Computed properties of KYOS (Pmm2)

The formula and the starting structure were drawn at random, so another structure may well be more stable.

How was it computed?
We optimised the atoms and lattice with plane-wave PBEsol in VASP, keeping the symmetry. For comparison we relaxed it with the machine-learned potential MACE-MPA-0.

Computing times, on virtual CPUs of a shared server
Method | k-points | One run
PBEsol (VASP) | 8×7×4 | 58 s on 1 CPU
MS2 (VASP) | 8×7×4 | 3.1 min on 1 CPU
MACE-MPA-0 | n/a | under 1 s on 1 CPU
One run is the wall time to compute the 4-atom cell from scratch, at fixed geometry with those k-points, plus any analysis of its bands, orbitals and charges, which differs between methods.

The formation energy's elemental references include the S8 molecule.

What does the calculation predict?
Method | Formation energy (eV/atom) | Mean static permittivity | Long-wavelength refractive index
PBEsol | −2.096 | 6.8 | 1.88
MACE-MPA-0 | −2.134 | n/a | n/a

What is known of its stability?
At 0 K, PBEsol finds almost no stiffness against one strain.

Where are the atoms?
Orthorhombic, Pmm2 (No. 25), with a = 3.726 Å, b = 4.285 Å, c = 6.558 Å
O 1c (1/2, 0, 0.190)
S 1b (0, 1/2, 0.806)
K 1d (1/2, 1/2, 0.447)
Y 1a (0, 0, 0.028)

K has 2 O at 2.73 and 2 S at 3.00 Å; Y has 2 O at 2.15 and 2 S at 2.59 Å.